Relaxed point defects in LiK3Si4 (P213)

Each is one defect in a periodic cell, named by the atoms that it adds and removes. Nearby atoms may have rearranged, and its site needn't be the most stable one. Unless it was free, the lattice is the bulk crystal's, which may come from another functional.

Si in place of one K atom (K23Li8Si33, charge +1), relaxed in r2SCAN+rVV10:
64
Lattice="12.2884 0 0 0 12.2884 0 0 0 12.2884" pbc="T T T"
K 8.269 1.714 0.245
Li 5.942 6.387 0.21
Si 1.929 1.096 0.441
K 8.738 8.229 0.698
Si 3.453 7.203 0.862
Si 5.232 8.843 1.118
Si 12.241 2.204 1.197
K 0.251 8.258 1.718
K 5.552 3.609 2.113
Li 10.309 4.276 2.168
Si 2.111 2.398 2.382
Si 0.905 0.285 2.479
K 4.235 11.9 2.584
Si 5.054 6.992 2.664
Si 3.432 8.731 2.676
K 10.026 11.604 2.663
Si 7.095 0.846 3.399
Si 8.759 2.537 3.467
Si 12.286 2.243 3.594
K 2.065 5.56 3.673
K 7.831 5.821 3.961
Si 9.998 8.42 3.967
K 6.823 9.713 4.031
Si 11.078 6.291 4.062
Li 1.919 9.989 4.553
Si 6.958 2.634 5.034
Si 12.125 8.243 5.041
Si 8.675 0.956 5.225
K 3.542 2.164 5.56
Li 6.277 0.198 5.922
K 4.13 7.791 5.864
Si 10.14 7.275 6.083
Si 4.029 11.094 6.246
K 10.052 3.73 6.35
Li 0.208 5.951 6.427
K 10.146 10.625 6.481
Si 2.714 5.132 7.027
Si 0.934 3.512 7.174
Si 6.016 10.154 7.309
K 6.004 4.313 7.657
Li 8.109 8.106 8.037
K 1.647 0.309 8.177
Si 4.969 12.125 8.25
K 0.688 8.699 8.314
Si 3.868 10.015 8.383
K 8.248 0.688 8.675
Si 2.731 3.475 8.731
Si 1.163 5.261 8.867
K 4.042 6.844 9.717
Si 9.691 9.684 9.662
Si 11.224 11.503 9.696
Li 4.687 2.063 9.826
K 10.566 6.451 9.878
Si 8.375 3.951 9.966
K 11.604 2.666 10.097
Si 7.314 6.095 10.191
K 6.465 9.966 10.575
Si 6.245 4.088 11.074
Si 11.449 9.645 11.249
Si 9.6 11.212 11.477
K 2.602 10.163 11.597
K 2.598 4.325 11.894
Si 8.269 4.975 12.136
Li 11.941 12.041 12.151

Si in place of one K atom (K23Li8Si33, charge +3), relaxed in r2SCAN+rVV10:
64
Lattice="12.2884 0 0 0 12.2884 0 0 0 12.2884" pbc="T T T"
Si 2.161 1.015 0.046
K 8.161 1.454 0.207
Li 5.894 6.324 0.194
K 8.623 8.201 0.711
Si 0.135 1.928 1.049
Si 3.477 7.194 0.956
Si 5.296 8.793 1.071
Li 10.263 3.672 1.327
K 0.384 8.674 1.896
Si 1.203 12.236 2.039
K 5.463 3.616 2.096
K 4.593 12.035 2.05
Si 2.229 2.108 2.178
Si 5.16 7.014 2.711
Si 3.585 8.799 2.717
K 10.28 11.853 2.796
Si 8.793 2.732 3.354
Si 7.31 0.87 3.531
K 2.247 5.406 3.68
K 8.154 5.919 3.706
K 6.674 9.723 4.032
Li 2.392 10.746 4.162
Si 10.235 8.724 4.334
K 11.999 2.411 4.35
Si 11.54 6.706 4.777
Si 6.979 2.864 4.892
Si 8.854 1.417 5.315
K 3.594 2.141 5.456
Si 12.139 8.839 5.755
Li 6.348 0.391 5.904
K 3.784 7.869 5.931
Si 4.181 11.146 6.232
Si 9.978 7.517 6.353
K 9.119 10.816 6.367
K 9.814 4.166 6.9
Li 0.527 6.3 6.945
Si 2.766 4.976 7.119
Si 0.869 3.49 7.18
Si 6.096 10.174 7.333
K 5.886 3.906 7.843
K 1.581 0.046 7.941
Si 11.181 9.017 8.029
Li 7.582 7.88 8.158
Si 5.075 12.208 8.226
Si 3.941 10.093 8.362
K 8.2 0.937 8.651
Si 2.674 3.228 8.719
Si 1.209 5.066 8.987
Si 10.994 11.243 9.06
Si 9.387 9.34 9.57
K 3.941 6.864 9.718
K 11.775 2.405 10.051
Si 8.478 3.844 10.147
Li 4.135 1.646 10.222
Si 7.374 5.966 10.194
K 10.758 6.18 10.267
Si 11.834 9.303 10.353
K 6.364 10.163 10.607
Si 6.292 3.984 11.135
Si 10.083 10.786 11.2
K 2.722 10.035 11.524
K 2.52 4.293 11.968
Li 12.276 11.959 12.035
Si 8.232 4.968 12.254

Si in place of one K atom (K23Li8Si33, charge -1), loosely relaxed in r2SCAN+rVV10:
64
Lattice="12.2884 0 0 0 12.2884 0 0 0 12.2884" pbc="T T T"
Li 5.92 6.36 0.139
Si 1.9 1.117 0.191
K 8.717 1.964 0.389
K 8.748 8.256 0.708
Si 3.485 7.257 0.8
Si 0.299 2.793 0.991
Si 5.339 8.773 1.136
K 0.292 8.212 1.75
K 5.55 3.505 2.033
K 4.51 11.945 2.078
Si 2.306 2.249 2.258
Si 1.329 12.283 2.322
Si 5.031 6.887 2.628
Si 3.522 8.728 2.661
Li 10.88 3.943 2.822
K 10.169 11.611 2.834
Si 0.053 1.81 3.131
Si 7.194 0.761 3.439
K 2.031 5.364 3.538
Si 8.749 2.543 3.628
K 7.926 5.76 3.673
Si 9.989 8.426 3.977
K 6.762 9.646 4.108
Si 11.112 6.337 4.156
Li 2.055 10.36 4.202
Si 6.766 2.585 4.962
Si 12.122 8.343 5.067
Si 8.574 1.031 5.412
K 3.275 2.016 5.449
K 3.848 7.844 5.831
Li 6.182 0.19 5.936
Si 10.134 7.349 6.125
Si 3.942 11.089 6.333
Li 0.214 6.003 6.415
K 9.87 3.858 6.537
K 10.08 10.668 6.544
Si 2.662 5.062 6.934
Si 0.814 3.537 7.191
Si 5.932 10.125 7.363
K 5.849 4.021 7.669
Li 8.039 8.099 8.08
Si 4.926 12.124 8.302
K 1.646 0.34 8.41
K 0.604 8.775 8.351
Si 3.805 10.019 8.467
Si 2.649 3.497 8.71
K 8.154 0.692 8.821
Si 1.154 5.338 8.811
K 4.012 6.846 9.625
Si 9.625 9.722 9.751
Si 11.156 11.546 9.773
Si 8.371 3.955 9.927
Si 7.215 6.053 10.027
K 10.562 6.462 9.981
Li 4.361 1.924 10.096
K 11.65 2.743 10.12
K 6.418 9.984 10.603
Si 6.22 4.043 10.991
Si 11.412 9.705 11.32
Si 9.556 11.255 11.574
K 2.528 10.195 11.702
K 2.714 4.381 11.84
Si 8.177 5.072 12.032
Li 11.913 12.182 12.271

Si in place of one K atom (K23Li8Si33, charge -3), relaxed in r2SCAN+rVV10:
64
Lattice="12.2884 0 0 0 12.2884 0 0 0 12.2884" pbc="T T T"
Li 5.867 6.441 0.074
Si 2.302 1.218 0.182
K 9.069 2.138 0.568
K 8.644 8.407 0.677
Si 3.466 7.224 0.865
Si 5.231 8.882 1.004
Si 0.184 2.056 1.074
K 0.332 8.412 1.783
K 5.389 3.478 1.875
Si 1.287 0.111 2.075
Si 2.197 2.306 2.324
K 4.498 12.016 2.39
Si 5.182 7.041 2.585
Si 3.541 8.777 2.665
K 10.439 11.683 2.905
Si 7.402 0.942 3.238
K 8.209 5.532 3.263
K 2.17 5.532 3.613
Li 11.934 2.682 3.814
Si 9.241 2.441 3.938
Si 10.003 8.439 3.881
Si 11.234 6.407 4.097
K 6.887 9.803 4.075
Li 1.88 10.39 4.236
Si 6.986 2.698 4.859
Si 12.106 8.495 5.023
K 3.496 2.228 5.415
Si 8.422 0.77 5.468
Si 10.72 1.338 5.711
K 4.134 7.874 5.831
Li 6.139 0.287 5.872
Si 10.17 7.408 6.035
Si 3.967 11.161 6.196
Li 0.242 6.116 6.303
K 9.922 10.554 6.595
Si 0.828 3.676 6.819
K 9.614 4.226 6.766
Si 2.729 5.23 7.043
K 1.152 0.275 7.358
Si 5.921 10.287 7.36
K 5.774 3.768 7.733
Li 8.025 8.101 8.145
Si 4.785 12.267 8.21
K 0.589 8.716 8.312
Si 3.723 10.117 8.342
Si 2.468 3.422 8.556
K 8.293 0.692 8.723
Si 0.968 5.265 8.687
K 3.975 6.906 9.659
Si 11.313 11.368 9.702
K 11.67 2.452 9.819
Si 9.616 9.705 9.764
Si 7.208 6.051 9.931
Si 8.312 3.915 10.006
K 10.516 6.456 10.074
Li 3.857 1.773 10.153
K 6.385 10.369 10.593
Si 6.125 4.137 10.966
Si 11.374 9.612 11.355
Si 9.673 11.342 11.501
K 2.541 10.27 11.564
K 2.211 4.424 11.838
Si 8.078 5.161 12.018
Li 12.136 12.101 12.116

Si in place of one K atom (K23Li8Si33, charge +2, atomic moments summing to 0.4 μB), loosely relaxed in r2SCAN+rVV10:
64
Lattice="12.2884 0 0 0 12.2884 0 0 0 12.2884" pbc="T T T"
K 8.262 1.7 0.196
Li 5.932 6.388 0.222
Si 1.908 1.122 0.501
K 8.743 8.214 0.684
Si 3.45 7.208 0.865
Si 5.238 8.84 1.129
Si 12.193 2.187 1.213
K 0.244 8.233 1.703
K 5.484 3.619 2.115
Li 10.329 4.336 2.112
Si 0.876 0.256 2.499
Si 2.03 2.41 2.468
K 10.053 11.497 2.618
K 4.25 11.897 2.569
Si 5.042 6.993 2.676
Si 3.426 8.738 2.676
Si 7.198 0.82 3.373
Si 8.735 2.595 3.406
Si 12.17 2.17 3.601
K 2.058 5.589 3.667
K 7.836 5.853 3.928
Si 10.002 8.404 3.971
K 6.827 9.667 4.03
Si 11.076 6.273 4.066
Li 1.899 9.986 4.522
Si 12.133 8.224 5.033
Si 7.075 2.648 5.084
Si 8.694 0.925 5.222
K 3.525 2.17 5.578
Li 6.275 0.197 5.926
K 4.104 7.802 5.868
Si 10.145 7.266 6.087
Si 4.063 11.105 6.211
K 10.059 3.763 6.414
Li 0.211 5.951 6.41
K 10.225 10.613 6.484
Si 2.703 5.121 7.011
Si 0.928 3.485 7.18
Si 6.047 10.183 7.282
K 5.993 4.367 7.667
Li 8.13 8.125 8.021
K 1.656 0.31 8.208
Si 4.992 12.156 8.235
K 0.694 8.693 8.319
Si 3.894 10.063 8.37
K 8.271 0.678 8.699
Si 2.74 3.468 8.715
Si 1.152 5.252 8.846
K 4.022 6.858 9.726
Si 9.701 9.686 9.654
Si 11.223 11.515 9.7
Li 4.719 2.093 9.825
K 10.559 6.449 9.876
Si 8.349 3.951 9.965
K 11.578 2.674 10.11
Si 7.304 6.104 10.218
K 6.477 9.946 10.576
Si 6.227 4.096 11.09
Si 11.459 9.645 11.241
Si 9.604 11.202 11.48
K 2.602 10.168 11.62
K 2.56 4.331 11.895
Si 8.268 4.961 12.144
Li 11.948 12.036 12.143

Si in place of one K atom (K23Li8Si33, charge -2, atomic moments summing to 0.4 μB), relaxed in r2SCAN+rVV10:
64
Lattice="12.2884 0 0 0 12.2884 0 0 0 12.2884" pbc="T T T"
Li 5.856 6.471 0.07
Si 2.316 1.158 0.172
K 9.149 2.204 0.569
K 8.652 8.431 0.692
Si 3.454 7.244 0.841
Si 0.258 2.109 1.041
Si 5.242 8.875 1.036
K 0.31 8.397 1.783
K 5.468 3.535 1.91
Si 1.296 0.142 2.102
Si 2.302 2.317 2.26
K 4.566 12.024 2.354
Si 5.121 7.028 2.602
Si 3.507 8.792 2.647
K 10.425 11.678 2.868
Si 7.487 1.009 3.232
K 8.189 5.603 3.313
K 2.06 5.487 3.534
Li 12.226 2.216 3.767
Si 9.988 8.519 3.906
Si 9.274 2.493 4.005
Si 11.197 6.478 4.1
K 6.861 9.78 4.089
Li 1.885 10.413 4.208
Si 7.031 2.698 4.945
Si 12.096 8.548 5.039
Si 8.422 0.774 5.435
K 3.506 2.22 5.388
Si 10.716 1.396 5.788
K 3.996 7.87 5.795
Li 6.125 0.291 5.961
Si 10.154 7.471 6.049
Si 3.97 11.153 6.173
Li 0.22 6.128 6.269
K 9.988 10.607 6.628
Si 0.785 3.639 6.748
K 9.597 4.318 6.842
Si 2.69 5.168 6.989
K 1.174 0.239 7.395
Si 5.892 10.24 7.351
K 5.727 3.752 7.797
Li 8.061 8.111 8.129
Si 4.783 12.238 8.203
K 0.549 8.696 8.346
Si 3.691 10.114 8.316
Si 2.395 3.359 8.5
Si 0.915 5.218 8.624
K 8.268 0.72 8.76
K 3.963 6.879 9.599
Si 11.303 11.397 9.716
K 11.616 2.467 9.798
Si 9.605 9.734 9.781
Si 7.219 6.084 9.946
Si 8.305 3.938 10.031
Li 3.732 1.636 10.088
K 10.536 6.47 10.151
K 6.381 10.288 10.576
Si 6.121 4.175 10.988
Si 11.371 9.646 11.364
Si 9.666 11.375 11.516
K 2.528 10.216 11.577
K 2.349 4.385 11.762
Si 8.071 5.193 12.041
Li 12.143 12.122 12.116

Si in place of one Li atom (K24Li7Si33, charge +3), relaxed in r2SCAN+rVV10:
64
Lattice="12.2884 0 0 0 12.2884 0 0 0 12.2884" pbc="T T T"
Li 5.922 6.374 0.2
K 8.392 1.782 0.297
K 8.678 8.188 0.826
Si 3.468 7.181 0.892
Si 12.072 1.868 0.97
Si 5.269 8.799 1.122
K 0.285 8.399 1.775
Si 1.928 1.936 1.937
Si 0.969 12.077 1.876
Li 9.959 4.572 2.016
K 5.584 3.62 2.111
K 4.341 11.916 2.445
Si 5.087 6.968 2.679
Si 3.488 8.729 2.696
K 10.084 11.615 2.774
Si 7.181 0.89 3.477
Si 8.719 2.704 3.498
K 2.105 5.602 3.623
Si 9.963 8.409 3.974
K 6.774 9.736 4.012
Si 11.065 6.284 4.111
K 7.741 5.897 4.219
K 11.908 2.456 4.346
Li 2.002 9.981 4.551
Si 12.092 8.3 5.033
Si 6.953 2.677 5.094
Si 8.795 1.132 5.279
K 3.609 2.117 5.596
Li 6.369 0.2 5.931
K 4.203 7.759 5.893
Si 10.146 7.333 6.12
Si 4.101 11.081 6.282
Li 0.194 5.942 6.373
K 9.892 10.596 6.511
K 9.729 4.018 6.787
Si 2.672 5.1 6.965
Si 0.88 3.484 7.185
Si 6.111 10.166 7.335
K 5.884 4.206 7.758
Li 7.945 7.957 7.955
K 0.818 8.704 8.181
Si 5.032 12.12 8.289
K 1.771 0.304 8.399
Si 3.966 9.985 8.408
K 8.18 0.833 8.693
Si 2.687 3.502 8.728
Si 1.117 5.288 8.799
K 4.008 6.791 9.735
Si 11.184 11.702 9.73
Si 9.796 9.816 9.802
K 10.583 6.517 9.911
Li 4.546 2.012 9.983
Si 8.401 3.979 9.976
K 11.614 2.781 10.087
Si 7.323 6.121 10.16
K 6.501 9.928 10.601
Si 6.274 4.108 11.076
Si 11.682 9.737 11.193
K 2.757 10.077 11.616
Si 9.719 11.202 11.691
K 2.433 4.346 11.916
Si 12.028 12.037 12.035
Si 1.872 0.963 12.086
Si 8.283 5.038 12.111

Si in place of one Li atom (K24Li7Si33, charge -1), loosely relaxed in r2SCAN+rVV10:
64
Lattice="12.2884 0 0 0 12.2884 0 0 0 12.2884" pbc="T T T"
Li 5.968 6.38 0.123
Si 1.726 1.492 0.31
K 8.324 1.516 0.322
Si 3.581 7.428 0.579
K 8.641 8.232 0.613
Si 5.329 9.008 1.074
Si 11.683 1.556 1.222
Si 0.612 3.549 1.253
K 0.289 7.571 1.458
Li 10.286 4.147 1.835
K 5.685 3.561 2.176
Si 1.109 0.435 2.434
Si 2.391 2.481 2.42
Si 5.049 7.068 2.499
Si 3.424 8.816 2.488
K 10.281 11.301 2.469
K 4.316 12.06 2.455
Si 7.282 0.744 3.52
Si 8.788 2.57 3.499
K 2.232 5.598 3.517
Si 10.029 8.206 3.815
K 7.804 5.777 3.889
Li 1.668 10.323 3.889
K 6.792 9.633 4.036
Si 11.122 6.09 4.069
K 11.912 2.609 4.444
Si 12.149 8.162 4.909
Si 7.035 2.569 5.107
Si 8.901 1.029 5.299
K 3.598 2.155 5.516
K 3.578 7.975 5.722
Li 6.358 0.154 5.925
Si 10.172 7.197 5.989
Si 3.941 11.187 6.172
Li 0.233 5.909 6.361
K 9.879 10.409 6.463
K 9.686 3.97 6.885
Si 2.679 5.012 6.926
Si 5.862 10.137 7.238
Si 0.8 3.518 7.283
K 5.871 3.806 7.874
K 1.434 0.247 7.957
Li 8.43 7.636 8.182
Si 4.906 12.187 8.168
K 0.514 8.637 8.335
Si 3.714 10.119 8.316
K 8.274 0.533 8.722
Si 2.666 3.432 8.71
Si 1.226 5.312 8.842
K 4.138 6.956 9.464
Si 9.667 9.396 9.64
Si 11.203 11.254 9.679
Li 4.162 1.711 10.07
Si 8.472 3.78 10.097
Si 7.358 5.905 10.171
K 11.735 2.409 10.305
K 6.398 9.937 10.432
K 10.805 6.207 10.452
Si 6.319 3.9 11.117
Si 9.5 11.073 11.335
Si 11.332 9.55 11.359
K 2.232 10.508 11.749
K 3.049 4.446 11.764
Si 8.243 4.888 12.209

Si in place of one Li atom (K24Li7Si33, charge -3), loosely relaxed in r2SCAN+rVV10:
64
Lattice="12.2884 0 0 0 12.2884 0 0 0 12.2884" pbc="T T T"
Si 8.193 4.768 0.019
Si 2.102 1.162 0.101
Li 5.865 6.129 0.087
K 8.778 1.602 0.447
K 8.644 8.051 0.517
Si 3.488 7.245 0.754
Si 5.318 8.785 0.944
Si 0.157 2.145 1.205
K 0.284 8.379 1.534
Li 10.358 4.204 1.916
Si 1.213 0.155 2.131
K 4.544 12.047 2.084
Si 2.323 2.272 2.216
K 5.648 3.418 2.161
Si 3.532 8.804 2.546
Si 5.092 6.994 2.557
K 10.333 11.539 2.89
K 2.183 5.51 3.409
Si 7.323 0.774 3.597
Si 8.893 2.541 3.667
Si 11.251 6.239 3.803
K 7.912 5.772 3.854
Si 10.041 8.315 3.854
K 6.709 9.666 3.943
Li 1.947 10.477 4.091
K 12.085 2.299 4.483
Si 12.255 8.228 4.779
Si 7.067 2.586 5.193
Si 8.857 0.967 5.471
K 3.586 2.21 5.478
K 3.703 7.99 5.774
Li 6.249 0.164 5.923
Si 10.372 7.13 5.891
Si 3.672 11.321 6.211
Li 0.328 5.964 6.25
K 9.101 10.01 6.741
K 9.695 4.013 6.855
Si 2.748 5.058 6.894
Si 5.714 10.267 7.21
Si 0.824 3.631 7.296
K 5.907 4.081 7.972
K 0.511 8.951 8.038
Si 4.757 0.057 8.108
Si 3.67 10.222 8.35
K 1.474 0.417 8.486
Si 2.702 3.554 8.732
K 8.099 0.748 8.83
Si 1.308 5.498 8.78
Si 7.727 8.07 9.329
K 10.561 6.455 9.589
K 4.367 7.18 9.566
Si 10.931 11.553 9.736
Si 9.485 9.605 9.923
Si 8.464 3.813 10.107
Li 4.39 1.806 10.328
K 11.711 2.757 10.268
Si 7.398 5.938 10.311
K 6.339 10.712 10.69
Si 11.582 9.604 11.03
Si 6.379 3.464 11.26
K 2.591 10.182 11.602
Si 9.759 10.999 11.811
K 2.639 4.352 11.874
Li 12.084 12.064 12.104

One interstitial K atom (K49Li16Si64, charge +1), relaxed in r2SCAN+rVV10:
129
Lattice="12.2884 12.2884 0 12.2884 0 -12.2884 0 12.2884 -12.2884" pbc="T T T"
K 21.015 20.586 -23.942
Si 13.422 12.488 -22.427
K 17.86 15.78 -22.431
Si 14.598 14.568 -22.311
Si 17.312 19.193 -21.986
K 22.475 23.935 -21.95
K 14.411 17.785 -21.004
K 20.174 18.119 -20.811
Si 22.333 20.69 -20.702
K 19.091 21.965 -20.571
Li 14.22 10.333 -20.314
K 11.985 14.579 -20.153
Si 12.164 8.274 -19.596
Si 19.274 14.949 -19.515
Si 8.797 13.377 -19.236
K 15.845 14.4 -19.094
K 16.449 20.004 -18.685
Si 22.446 19.573 -18.593
Si 16.331 11.128 -18.303
Li 12.504 18.22 -18.252
K 10 10.546 -18.099
K 9.691 16.317 -17.771
K 21.937 16.301 -17.841
Si 14.961 17.327 -17.599
Si 13.128 15.77 -17.347
Si 18.331 22.471 -17.233
K 18.122 16.041 -16.667
Li 20.132 20.479 -16.382
K 13.033 8.77 -16.35
Si 4.947 12.159 -16.336
Si 17.291 12.168 -16.309
K 12.947 21.006 -16.318
Si 16.203 10.041 -16.177
K 14.001 12.6 -16.224
Si 16.178 22.3 -16.185
K 8.288 12.906 -15.807
K 20.57 12.951 -15.82
Si 14.923 15.791 -15.787
Si 13.385 17.604 -15.789
Si 13.423 5.289 -15.626
K 10.403 6.491 -15.216
K 16.372 6.869 -14.896
Si 9.607 9.653 -14.885
Si 11.251 11.365 -14.915
K 16.332 19.073 -14.869
Si 20.722 16.185 -14.58
Si 8.44 16.175 -14.529
K 10.617 18.744 -14.521
K 11.675 14.864 -14.434
K 23.951 14.874 -14.385
Si 19.597 18.302 -14.419
Li 3.995 13.873 -14.342
Li 16.47 14.184 -14.184
K 18.755 10.101 -13.968
K 6.426 10.189 -13.905
Si 11.46 9.48 -13.399
Si 6.338 16.297 -13.406
Si 18.645 16.309 -13.404
Si 11.477 21.936 -13.36
Si 21.939 11.215 -13.102
K 14.922 10.222 -12.993
Si 9.722 11.141 -13.045
K 14.882 22.461 -12.95
K 15.269 4.219 -12.637
K 14.535 16.744 -12.595
Si 8.405 5.031 -12.475
Li 12.11 12.097 -12.498
Si 8.322 17.296 -12.406
K 12.29 6.105 -12.238
Si 14.418 13.469 -12.152
Li 5.971 6.344 -12.078
Li 18.248 6.357 -12.099
Si 2.154 13.431 -12.128
K 8.534 14.008 -11.969
K 20.717 14.016 -11.969
K 8.736 8.251 -11.631
Si 15.782 19.518 -11.457
Si 15.645 7.255 -11.426
Si 12.494 2.243 -11.163
Si 5.308 8.804 -11.189
Si 17.524 8.78 -11.219
Si 12.425 14.453 -11.146
K 12.608 20.705 -10.578
K 12.651 9.099 -10.367
Li 10.401 16.542 -10.399
Li 10.265 4.158 -10.275
K 17.788 15.822 -10.173
Si 13.424 12.468 -10.15
Si 14.549 14.571 -10.031
K 16.673 11.95 -9.922
K 4.405 11.957 -9.939
Si 5.064 6.965 -9.634
Si 15.815 8.737 -9.569
Si 3.505 8.762 -9.641
K 10.164 11.713 -9.627
Si 7.242 13.121 -8.792
Si 19.522 13.109 -8.784
Si 8.789 14.924 -8.773
Si 8.763 2.63 -8.749
K 14.433 17.799 -8.725
K 7.843 5.853 -8.351
Si 11.172 6.34 -8.38
Si 10.037 8.446 -8.398
K 6.789 9.698 -8.274
Si 11.156 18.568 -8.289
K 11.98 14.684 -7.87
Li 14.354 10.152 -7.758
Si 12.158 8.282 -7.284
Si 6.959 2.649 -7.213
Si 8.813 13.382 -6.966
K 15.832 14.426 -6.787
K 3.957 7.828 -6.448
Li 6.359 0.201 -6.343
Si 10.179 7.263 -6.321
Li 6.358 12.495 -6.338
Si 16.357 11.073 -6.04
Li 0.23 5.969 -5.939
K 9.918 10.54 -5.811
Si 2.656 5.072 -5.218
Si 6.04 10.172 -4.979
Si 13.054 15.853 -5.006
K 5.814 3.763 -4.351
Li 8.065 8.041 -4.156
K 13.866 12.532 -4.2
Si 2.597 3.417 -3.511
Si 9.664 9.653 -2.609
Si 11.212 11.458 -2.649
Si 7.339 6.011 -2.114
Li 12.1 12.11 -0.183

One interstitial Li atom (K48Li17Si64, charge +1), relaxed in r2SCAN+rVV10:
129
Lattice="12.2884 12.2884 0 12.2884 0 -12.2884 0 12.2884 -12.2884" pbc="T T T"
K 21.006 20.543 -23.907
Si 13.504 12.758 -22.611
Si 14.573 14.914 -22.643
K 17.846 15.894 -22.371
K 10.283 11.696 -21.976
Si 17.373 19.265 -21.912
K 14.44 17.879 -20.986
K 20.169 18.126 -20.68
Si 22.337 20.677 -20.677
K 19.09 21.962 -20.577
K 11.986 14.838 -20.328
Li 14.377 9.985 -19.998
Si 12.156 8.264 -19.559
Si 19.242 14.954 -19.491
Si 8.814 13.392 -19.285
K 15.75 14.363 -19.19
K 16.21 20.089 -18.713
Si 22.452 19.596 -18.539
Si 16.363 11.058 -18.3
Li 12.452 18.205 -18.261
K 10.128 10.62 -18.14
K 9.647 16.309 -17.751
K 21.939 16.297 -17.828
Si 14.903 17.3 -17.599
Si 13.081 15.717 -17.361
Si 18.283 22.449 -17.285
K 18.035 16.094 -16.712
Li 20.248 20.507 -16.602
K 13.066 8.725 -16.344
Si 4.974 12.145 -16.331
Si 17.266 12.122 -16.287
K 12.914 21.001 -16.302
Si 16.249 9.959 -16.178
K 14.014 12.559 -16.237
Si 16.159 22.308 -16.178
K 8.295 12.854 -15.828
K 20.523 12.923 -15.828
Si 14.862 15.764 -15.786
Si 13.304 17.556 -15.8
Si 13.361 5.351 -15.661
K 10.359 6.487 -15.061
Si 9.636 9.659 -14.943
Si 11.27 11.378 -14.917
K 16.234 19.06 -14.875
K 16.325 6.784 -14.792
Si 20.6 16.175 -14.621
K 23.806 14.9 -14.501
Si 8.354 16.088 -14.488
Li 4.196 13.978 -14.381
K 11.639 14.825 -14.395
Si 19.503 18.303 -14.44
K 10.57 18.692 -14.446
Li 16.436 14.22 -14.17
K 6.451 9.936 -13.988
K 18.768 10.021 -13.979
Si 11.468 9.469 -13.435
Si 6.233 16.278 -13.389
Si 18.525 16.307 -13.441
Si 11.497 21.945 -13.348
Si 9.714 11.115 -13.069
Si 21.924 11.188 -13.103
K 14.912 10.158 -12.982
K 14.905 22.546 -12.893
K 14.512 16.737 -12.571
Si 8.285 4.987 -12.503
Li 12.105 12.067 -12.483
Si 2.073 13.687 -12.418
Si 8.243 17.229 -12.381
K 12.795 5.657 -12.26
Li 18.239 6.315 -12.069
Li 5.936 6.354 -12.097
Si 14.397 13.445 -12.109
K 8.384 13.921 -11.955
K 20.591 13.964 -12.033
K 8.795 8.194 -11.632
Si 15.756 7.084 -11.423
Si 15.772 19.549 -11.441
Si 12.397 2.367 -11.344
Si 17.527 8.746 -11.258
Si 5.315 8.821 -11.146
Si 12.396 14.417 -11.101
K 12.62 20.677 -10.553
Li 10.163 4.15 -10.504
K 12.593 8.966 -10.42
Li 10.344 16.444 -10.375
K 17.745 15.796 -10.201
Si 13.417 12.439 -10.105
K 16.678 11.942 -9.984
K 4.328 12.008 -9.96
Si 14.517 14.563 -9.993
Si 5.083 6.932 -9.658
Si 15.764 8.713 -9.664
Si 3.534 8.73 -9.569
K 10.137 11.721 -9.632
Si 8.747 2.611 -8.832
Si 7.188 13.14 -8.786
Si 19.521 13.076 -8.812
Si 8.755 14.927 -8.756
K 14.453 17.821 -8.656
K 7.897 5.818 -8.486
Si 11.161 6.344 -8.384
Si 10.029 8.454 -8.4
K 6.823 9.734 -8.281
Si 11.154 18.549 -8.231
Li 14.305 10.347 -7.901
K 11.975 14.617 -7.798
Si 6.958 2.645 -7.272
Si 12.142 8.284 -7.275
Si 8.764 13.37 -6.959
K 15.819 14.432 -6.76
Li 6.353 0.191 -6.371
K 4.348 7.667 -6.36
Si 10.142 7.261 -6.333
Li 6.32 12.507 -6.326
Si 16.291 11.111 -6.021
Li 0.229 5.943 -5.9
K 9.95 10.549 -5.803
Si 2.679 5.106 -5.165
Si 6.096 10.182 -4.963
Si 13.167 15.796 -4.926
K 5.829 3.756 -4.392
Li 8.098 8.034 -4.182
K 13.96 12.603 -3.879
Si 2.647 3.576 -3.32
Si 11.169 11.437 -2.672
Si 9.673 9.599 -2.586
Si 7.291 5.943 -2.115
Li 3.415 3.816 -0.503
Li 12.085 12.177 -0.266
